Relaxed surfaces of CuSiLiZnS4 (I-4)

Miller indices refer to the conventional cell with roughly a = 5.3 Å, c = 10.8 Å. A slab's termination, or an adsorbate's site, needn't be the most stable one. Unless it was free, the lattice is the bulk crystal's, which may come from another functional.

A (110) slab (6 Cu, 6 Li, 24 S, 6 Si and 6 Zn atoms), relaxed in r2SCAN:
48
Lattice="7.4902 0 0 0 10.5124 0 0 0 25.3753" pbc="T T F"
S 0.075 4.198 7.009
Li 2.158 7.886 7.119
S 3.857 9.39 7.064
Zn 1.218 2.605 7.823
S 5.756 6.537 8.623
S 5.473 1.294 8.811
Si 3.844 10.386 8.829
Si 7.414 5.281 8.858
S 1.783 6.463 8.909
S 1.944 1.05 9.095
Cu 3.867 5.587 9.312
Cu 7.336 0.264 9.449
S 7.474 4.017 10.623
Li 5.599 7.751 10.658
S 3.778 9.286 10.7
Zn 5.653 2.549 10.756
Zn 1.961 7.861 10.77
Li 1.869 2.604 10.928
S 3.791 3.975 10.895
S 0.009 9.162 11.012
S 1.993 6.406 12.608
S 5.74 1.197 12.682
Si 3.762 5.193 12.651
Cu 7.471 5.215 12.656
S 5.495 6.453 12.693
Si 7.474 10.449 12.724
Cu 3.764 10.471 12.72
S 1.752 1.15 12.767
S 3.736 3.905 14.363
Li 1.876 7.861 14.447
S 7.444 9.231 14.48
Zn 1.784 2.605 14.606
Zn 5.582 7.806 14.619
Li 5.637 2.495 14.718
S 7.457 4.03 14.675
S 3.761 9.273 14.752
Cu 3.899 5.52 15.927
Cu 7.369 0.33 16.063
S 1.801 6.306 16.281
Si 3.821 0.025 16.517
S 1.962 1.207 16.466
Si 7.391 5.13 16.547
S 5.762 6.55 16.564
S 5.48 1.28 16.752
Zn 2.527 7.861 17.552
Li 1.587 2.629 18.257
S 7.378 4.134 18.311
S 3.67 9.454 18.366

A (110) slab with CO added as an adsorbate (1 C, 6 Cu, 6 Li, 1 O, 24 S, 6 Si and 6 Zn atoms), relaxed in r2SCAN with the first 28 atoms held:
50
Lattice="7.4902 0 0 0 10.5124 0 0 0 25.3753" pbc="T T F"
S 0.075 4.198 5.759
S 3.857 9.39 5.814
Li 2.158 7.886 5.869
Zn 1.218 2.605 6.573
S 5.756 6.537 7.373
S 5.473 1.294 7.561
Si 7.414 5.281 7.608
Si 3.844 10.386 7.579
S 1.783 6.463 7.659
S 1.944 1.05 7.845
Cu 3.867 5.587 8.062
Cu 7.336 0.264 8.199
S 7.474 4.017 9.373
Li 5.599 7.751 9.408
Zn 5.653 2.549 9.506
Zn 1.961 7.861 9.52
S 3.778 9.286 9.45
S 3.791 3.975 9.645
Li 1.869 2.604 9.678
S 0.009 9.162 9.762
S 5.74 1.197 11.432
Si 3.762 5.193 11.401
Cu 7.471 5.215 11.406
S 1.993 6.406 11.358
S 5.495 6.453 11.443
S 1.752 1.15 11.517
Si 7.474 10.449 11.474
Cu 3.764 10.471 11.47
S 3.739 3.932 13.136
Li 1.916 7.878 13.164
S 7.454 9.188 13.193
Li 5.631 2.523 13.433
Zn 1.818 2.603 13.375
S 7.474 4.016 13.446
Zn 5.582 7.782 13.372
S 3.778 9.286 13.514
Cu 7.458 0.291 14.738
S 1.826 6.317 14.951
Cu 3.875 5.057 15.178
Si 3.786 0 15.299
S 1.976 1.243 15.275
Si 7.427 5.164 15.302
S 5.736 6.499 15.264
S 5.53 1.213 15.439
Zn 2.576 7.82 16.272
C 3.805 4.029 16.711
Li 0.02 2.006 16.754
S 0.043 4.255 17.108
S 3.673 9.425 17.136
O 3.783 3.519 17.722

A (110) slab with CO added as an adsorbate (1 C, 6 Cu, 6 Li, 1 O, 24 S, 6 Si and 6 Zn atoms), relaxed in r2SCAN with the first 28 atoms held:
50
Lattice="7.4902 0 0 0 10.5124 0 0 0 25.3753" pbc="T T F"
S 0.075 4.198 5.759
S 3.857 9.39 5.814
Li 2.158 7.886 5.869
Zn 1.218 2.605 6.573
S 5.756 6.537 7.373
S 5.473 1.294 7.561
Si 7.414 5.281 7.608
Si 3.844 10.386 7.579
S 1.783 6.463 7.659
S 1.944 1.05 7.845
Cu 3.867 5.587 8.062
Cu 7.336 0.264 8.199
S 7.474 4.017 9.373
Li 5.599 7.751 9.408
Zn 5.653 2.549 9.506
Zn 1.961 7.861 9.52
S 3.778 9.286 9.45
S 3.791 3.975 9.645
Li 1.869 2.604 9.678
S 0.009 9.162 9.762
S 5.74 1.197 11.432
Si 3.762 5.193 11.401
Cu 7.471 5.215 11.406
S 1.993 6.406 11.358
S 5.495 6.453 11.443
S 1.752 1.15 11.517
Si 7.474 10.449 11.474
Cu 3.764 10.471 11.47
S 3.743 3.919 13.123
Li 1.872 7.847 13.191
S 7.442 9.226 13.225
Zn 5.574 7.813 13.349
Zn 1.795 2.609 13.353
S 7.459 4.021 13.414
Li 5.634 2.488 13.464
S 3.744 9.266 13.504
Cu 7.359 0.324 14.803
S 1.834 6.265 15
Cu 3.952 5.065 15.134
S 1.941 1.218 15.219
Si 3.789 0.025 15.265
Si 7.401 5.138 15.278
S 5.757 6.529 15.253
S 5.467 1.258 15.496
Zn 2.484 7.869 16.26
C 3.792 4.015 16.616
S 7.347 4.121 17.033
Li 1.547 2.561 17.121
S 3.607 9.455 17.114
O 3.467 3.462 17.563

A (110) slab with CO added as an adsorbate (1 C, 6 Cu, 6 Li, 1 O, 24 S, 6 Si and 6 Zn atoms), relaxed in r2SCAN with the first 28 atoms held:
50
Lattice="7.4902 0 0 0 10.5124 0 0 0 25.3753" pbc="T T F"
S 0.075 4.198 5.759
S 3.857 9.39 5.814
Li 2.158 7.886 5.869
Zn 1.218 2.605 6.573
S 5.756 6.537 7.373
S 5.473 1.294 7.561
Si 7.414 5.281 7.608
Si 3.844 10.386 7.579
S 1.783 6.463 7.659
S 1.944 1.05 7.845
Cu 3.867 5.587 8.062
Cu 7.336 0.264 8.199
S 7.474 4.017 9.373
Li 5.599 7.751 9.408
Zn 5.653 2.549 9.506
Zn 1.961 7.861 9.52
S 3.778 9.286 9.45
S 3.791 3.975 9.645
Li 1.869 2.604 9.678
S 0.009 9.162 9.762
S 5.74 1.197 11.432
Si 3.762 5.193 11.401
Cu 7.471 5.215 11.406
S 1.993 6.406 11.358
S 5.495 6.453 11.443
S 1.752 1.15 11.517
Si 7.474 10.449 11.474
Cu 3.764 10.471 11.47
S 3.729 3.944 13.148
Li 1.933 7.973 13.103
S 7.45 9.198 13.196
Li 5.625 2.515 13.449
Zn 1.822 2.554 13.419
Zn 5.585 7.777 13.391
S 7.489 3.997 13.452
S 3.815 9.29 13.478
Cu 3.79 5.63 14.699
Cu 7.453 0.284 14.768
S 1.719 6.544 14.923
S 1.993 1.187 15.312
Si 0.031 5.169 15.275
S 5.765 6.485 15.321
Si 3.798 10.434 15.308
S 5.515 1.203 15.443
Zn 2.956 7.337 16.576
Li 7.468 2.047 16.717
S 0.29 4.295 17.097
S 3.78 9.292 17.093
C 3.105 5.898 18.094
O 3.402 5.158 18.884

A (110) slab (6 Cu, 6 Li, 24 S, 6 Si and 6 Zn atoms), relaxed in r2SCAN with the first 28 atoms held:
48
Lattice="7.4902 0 0 0 10.5124 0 0 0 25.3753" pbc="T T F"
S 0.075 4.198 5.759
S 3.857 9.39 5.814
Li 2.158 7.886 5.869
Zn 1.218 2.605 6.573
S 5.756 6.537 7.373
S 5.473 1.294 7.561
Si 7.414 5.281 7.608
Si 3.844 10.386 7.579
S 1.783 6.463 7.659
S 1.944 1.05 7.845
Cu 3.867 5.587 8.062
Cu 7.336 0.264 8.199
S 7.474 4.017 9.373
Li 5.599 7.751 9.408
Zn 5.653 2.549 9.506
Zn 1.961 7.861 9.52
S 3.778 9.286 9.45
S 3.791 3.975 9.645
Li 1.869 2.604 9.678
S 0.009 9.162 9.762
S 5.74 1.197 11.432
Si 3.762 5.193 11.401
Cu 7.471 5.215 11.406
S 1.993 6.406 11.358
S 5.495 6.453 11.443
S 1.752 1.15 11.517
Si 7.474 10.449 11.474
Cu 3.764 10.471 11.47
S 3.736 3.909 13.119
Li 1.908 7.88 13.177
S 7.451 9.193 13.198
Li 5.642 2.525 13.435
Zn 1.797 2.596 13.385
Zn 5.569 7.788 13.382
S 7.47 4.028 13.45
S 3.773 9.296 13.52
Cu 7.453 0.303 14.742
Cu 3.895 5.525 14.693
S 1.803 6.341 14.991
Si 3.791 0.015 15.306
S 1.976 1.251 15.286
Si 7.418 5.148 15.321
S 5.765 6.55 15.323
S 5.529 1.237 15.438
Zn 2.594 7.822 16.308
Li 0.021 2.003 16.771
S 0.032 4.246 17.123
S 3.697 9.44 17.141

A (110) slab (6 Cu, 6 Li, 24 S, 6 Si and 6 Zn atoms), relaxed in HSE06+D4 with the first 28 atoms held:
48
Lattice="7.4902 0 0 0 10.5124 0 0 0 25.3753" pbc="T T F"
S 0.075 4.198 5.759
S 3.857 9.39 5.814
Li 2.158 7.886 5.869
Zn 1.218 2.605 6.573
S 5.756 6.537 7.373
S 5.473 1.294 7.561
Si 7.414 5.281 7.608
Si 3.844 10.386 7.579
S 1.783 6.463 7.659
S 1.944 1.05 7.845
Cu 3.867 5.587 8.062
Cu 7.336 0.264 8.199
S 7.474 4.017 9.373
Li 5.599 7.751 9.408
Zn 5.653 2.549 9.506
Zn 1.961 7.861 9.52
S 3.778 9.286 9.45
S 3.791 3.975 9.645
Li 1.869 2.604 9.678
S 0.009 9.162 9.762
S 5.74 1.197 11.432
Si 3.762 5.193 11.401
Cu 7.471 5.215 11.406
S 1.993 6.406 11.358
S 5.495 6.453 11.443
S 1.752 1.15 11.517
Si 7.474 10.449 11.474
Cu 3.764 10.471 11.47
S 3.749 3.897 13.089
Li 1.911 7.888 13.138
S 7.467 9.178 13.17
Li 5.637 2.528 13.401
Zn 1.8 2.607 13.368
S 7.452 4.012 13.436
Zn 5.577 7.799 13.366
S 3.76 9.283 13.515
Cu 7.449 0.29 14.719
Cu 3.898 5.502 14.687
S 1.782 6.357 14.917
Si 3.786 0.021 15.271
S 1.989 1.259 15.262
Si 7.423 5.155 15.271
S 5.785 6.553 15.298
S 5.504 1.255 15.381
Zn 2.566 7.833 16.262
Li 0.012 2.022 16.698
S 0.06 4.247 17.068
S 3.702 9.444 17.095

A (110) slab with CO added as an adsorbate (1 C, 6 Cu, 6 Li, 1 O, 24 S, 6 Si and 6 Zn atoms), relaxed in HSE06+D4 with the first 28 atoms held:
50
Lattice="7.4902 0 0 0 10.5124 0 0 0 25.3753" pbc="T T F"
S 0.075 4.198 5.759
S 3.857 9.39 5.814
Li 2.158 7.886 5.869
Zn 1.218 2.605 6.573
S 5.756 6.537 7.373
S 5.473 1.294 7.561
Si 7.414 5.281 7.608
Si 3.844 10.386 7.579
S 1.783 6.463 7.659
S 1.944 1.05 7.845
Cu 3.867 5.587 8.062
Cu 7.336 0.264 8.199
S 7.474 4.017 9.373
Li 5.599 7.751 9.408
Zn 5.653 2.549 9.506
Zn 1.961 7.861 9.52
S 3.778 9.286 9.45
S 3.791 3.975 9.645
Li 1.869 2.604 9.678
S 0.009 9.162 9.762
S 5.74 1.197 11.432
Si 3.762 5.193 11.401
Cu 7.471 5.215 11.406
S 1.993 6.406 11.358
S 5.495 6.453 11.443
S 1.752 1.15 11.517
Si 7.474 10.449 11.474
Cu 3.764 10.471 11.47
S 3.752 3.919 13.103
Li 1.913 7.889 13.123
S 7.463 9.175 13.171
Li 5.632 2.537 13.388
Zn 1.816 2.622 13.35
S 7.457 4.008 13.436
Zn 5.571 7.788 13.359
S 3.759 9.281 13.515
Cu 7.456 0.292 14.712
S 1.82 6.327 14.87
Cu 3.895 5.076 15.126
Si 3.783 0.028 15.261
S 1.992 1.27 15.251
Si 7.441 5.186 15.256
S 5.763 6.517 15.254
S 5.508 1.257 15.371
Zn 2.545 7.848 16.202
Li 0.013 2.044 16.671
C 3.805 4.041 16.696
S 0.089 4.267 17.054
S 3.671 9.445 17.079
O 3.775 3.539 17.701
